Relaxed structures from a DFT study of perovskite SrTiO3 with 2 Ga for Ti and 1 O vacancy in 4 formula units; lowest arrangement found, stress-free

They can include metastable forms, forms that only their symmetry keeps from distorting, and reference structures, such as a clean host or a free molecule. Many lattices were held, and may come from another functional. Learned potentials proposed many of the starting structures, and made any amorphous part.

A crystal, started in the perovskite structure (Ga2Sr4Ti2O11), loosely relaxed in PBEsol with the lattice free:
{"group": "Amm2", "cell": {"a": 7.794, "b": 7.765, "c": 7.715}, "sites": [["Ga", "4c", 0.2681, 0, 0.5035], ["O", "2a", 0, 0, 0.0255], ["O", "2b", 0.5, 0, 0.5402], ["O", "2b", 0.5, 0, 0.9798], ["O", "4c", 0.2074, 0, 0.7466], ["O", "4c", 0.2591, 0, 0.2528], ["O", "8f", 0.2323, 0.2472, 0.4974], ["Sr", "4d", 0, 0.2479, 0.2492], ["Sr", "4e", 0.5, 0.2451, 0.2515], ["Ti", "4c", 0.2421, 0, 0.9968]]}

A crystal, started in the perovskite structure (2 Ga, 11 O, 4 Sr and 2 Ti atoms), loosely relaxed in PBEsol with the lattice free:
19
Lattice="3.8609 3.9449 0.0011 3.8625 -3.9459 -0.0012 -0.0001 -0.0023 -7.8105" pbc="T T T"
O 5.904 -1.826 -7.804
Sr 0.114 0.069 -7.668
Sr 3.969 0.063 -7.668
Ga 2.041 -1.94 -5.864
O 3.957 -1.902 -5.861
O 2.041 0.046 -5.864
O 5.904 0.046 -5.857
O 3.988 2.041 -5.862
Ti 2.043 2.076 -5.862
Sr 0.114 0.07 -4.057
Sr 3.969 0.064 -4.057
O 5.907 -1.837 -3.919
O 5.9 1.726 -3.692
Ga 2.039 -1.615 -1.956
O 4.15 -1.301 -1.959
Ti 2.044 2.028 -1.956
O 3.797 2.662 -1.956
O 2.054 0.251 -1.945
O 5.902 1.723 -0.219

A crystal, started in the perovskite structure (Ga2Sr4Ti2O11), loosely relaxed in PBEsol with the lattice free:
{"group": "Pmm2", "cell": {"a": 5.467, "b": 7.798, "c": 5.477}, "sites": [["Ga", "2g", 0, 0.2678, 0.0001], ["O", "1b", 0, 0.5, 0.9534], ["O", "1c", 0.5, 0, 0.4723], ["O", "1d", 0.5, 0.5, 0.5333], ["O", "4i", 0.2458, 0.2501, 0.2538], ["O", "4i", 0.2484, 0.215, 0.7599], ["Sr", "1a", 0, 0, 0.5029], ["Sr", "1b", 0, 0.5, 0.4943], ["Sr", "1c", 0.5, 0, 0.0083], ["Sr", "1d", 0.5, 0.5, 0.0107], ["Ti", "2h", 0.5, 0.2421, 0.5096]]}

A crystal, started in the perovskite structure (Ga2Sr4Ti2O11), loosely relaxed in PBEsol with the lattice free:
{"group": "Pm", "cell": {"a": 5.52, "b": 7.811, "c": 5.522, "beta": 91.23}, "sites": [["Ga", "1a", 0.5121, 0, 0.9935], ["Ga", "1b", 0.4713, 0.5, 0.0349], ["O", "1a", 0.2591, 0, 0.7503], ["O", "1a", 0.2604, 0, 0.2452], ["O", "1a", 0.7554, 0, 0.2459], ["O", "1a", 0.76, 0, 0.7449], ["O", "1b", 0.1588, 0.5, 0.8006], ["O", "1b", 0.2316, 0.5, 0.2682], ["O", "1b", 0.7006, 0.5, 0.35], ["O", "2c", 0.5482, 0.2777, 0.9582], ["O", "2c", 0.9979, 0.2487, 0.5068], ["Sr", "2c", 0.0087, 0.2312, 0.9976], ["Sr", "2c", 0.5069, 0.2311, 0.4978], ["Ti", "1a", 0.0027, 0, 0.5019], ["Ti", "1b", 0.0086, 0.5, 0.4955]]}

A crystal, started in the perovskite structure (Ga2Sr4Ti2O11), loosely relaxed in PBEsol with the lattice free:
{"group": "Amm2", "cell": {"a": 7.696, "b": 7.865, "c": 7.765}, "sites": [["Ga", "4d", 0, 0.2272, 0.7515], ["O", "2a", 0, 0, 0.8061], ["O", "2b", 0.5, 0, 0.2622], ["O", "2b", 0.5, 0, 0.7377], ["O", "4d", 0, 0.2071, 0.4975], ["O", "4e", 0.5, 0.2359, 0.996], ["O", "8f", 0.2467, 0.2265, 0.2431], ["Sr", "4c", 0.2529, 0, 0.4999], ["Sr", "4c", 0.2614, 0, 0.996], ["Ti", "4e", 0.5, 0.2439, 0.2477]]}

A crystal, started in the perovskite structure (Ga2Sr4Ti2O11), relaxed in PBEsol with the lattice free:
{"group": "Amm2", "cell": {"a": 7.811, "b": 7.723, "c": 7.891}, "sites": [["Ga", "2a", 0, 0, 0.4673], ["Ga", "2b", 0.5, 0, 0.5083], ["O", "2a", 0, 0, 0.2308], ["O", "2b", 0.5, 0, 0.2566], ["O", "2b", 0.5, 0, 0.7566], ["O", "4c", 0.2223, 0, 0.5441], ["O", "4c", 0.2513, 0, 0.9946], ["O", "4d", 0, 0.2272, 0.9262], ["O", "4e", 0.5, 0.248, 0.5037], ["Sr", "8f", 0.2689, 0.2496, 0.2541], ["Ti", "2a", 0, 0, 0.0056], ["Ti", "2b", 0.5, 0, 0.9994]]}

A crystal, started in the perovskite structure (Ga2Sr4Ti2O11), relaxed in r2SCAN+rVV10 with the lattice free:
{"group": "Amm2", "cell": {"a": 7.816, "b": 7.737, "c": 7.872}, "sites": [["Ga", "2a", 0, 0, 0.4687], ["Ga", "2b", 0.5, 0, 0.5079], ["O", "2a", 0, 0, 0.2321], ["O", "2b", 0.5, 0, 0.2567], ["O", "2b", 0.5, 0, 0.7557], ["O", "4c", 0.2232, 0, 0.5413], ["O", "4c", 0.2509, 0, 0.9937], ["O", "4d", 0, 0.2289, 0.9319], ["O", "4e", 0.5, 0.2479, 0.5034], ["Sr", "8f", 0.2679, 0.2483, 0.253], ["Ti", "2a", 0, 0, 0.0067], ["Ti", "2b", 0.5, 0, 0.9979]]}

A crystal, started in the perovskite structure (Ga2Sr4Ti2O11), relaxed in LDA with the lattice free:
{"group": "Amm2", "cell": {"a": 7.729, "b": 7.65, "c": 7.799}, "sites": [["Ga", "2a", 0, 0, 0.4687], ["Ga", "2b", 0.5, 0, 0.5082], ["O", "2a", 0, 0, 0.2314], ["O", "2b", 0.5, 0, 0.2559], ["O", "2b", 0.5, 0, 0.7559], ["O", "4c", 0.2242, 0, 0.5436], ["O", "4c", 0.2505, 0, 0.9924], ["O", "4d", 0, 0.2303, 0.93], ["O", "4e", 0.5, 0.2481, 0.503], ["Sr", "8f", 0.2685, 0.249, 0.2539], ["Ti", "2a", 0, 0, 0.0056], ["Ti", "2b", 0.5, 0, 0.9988]]}
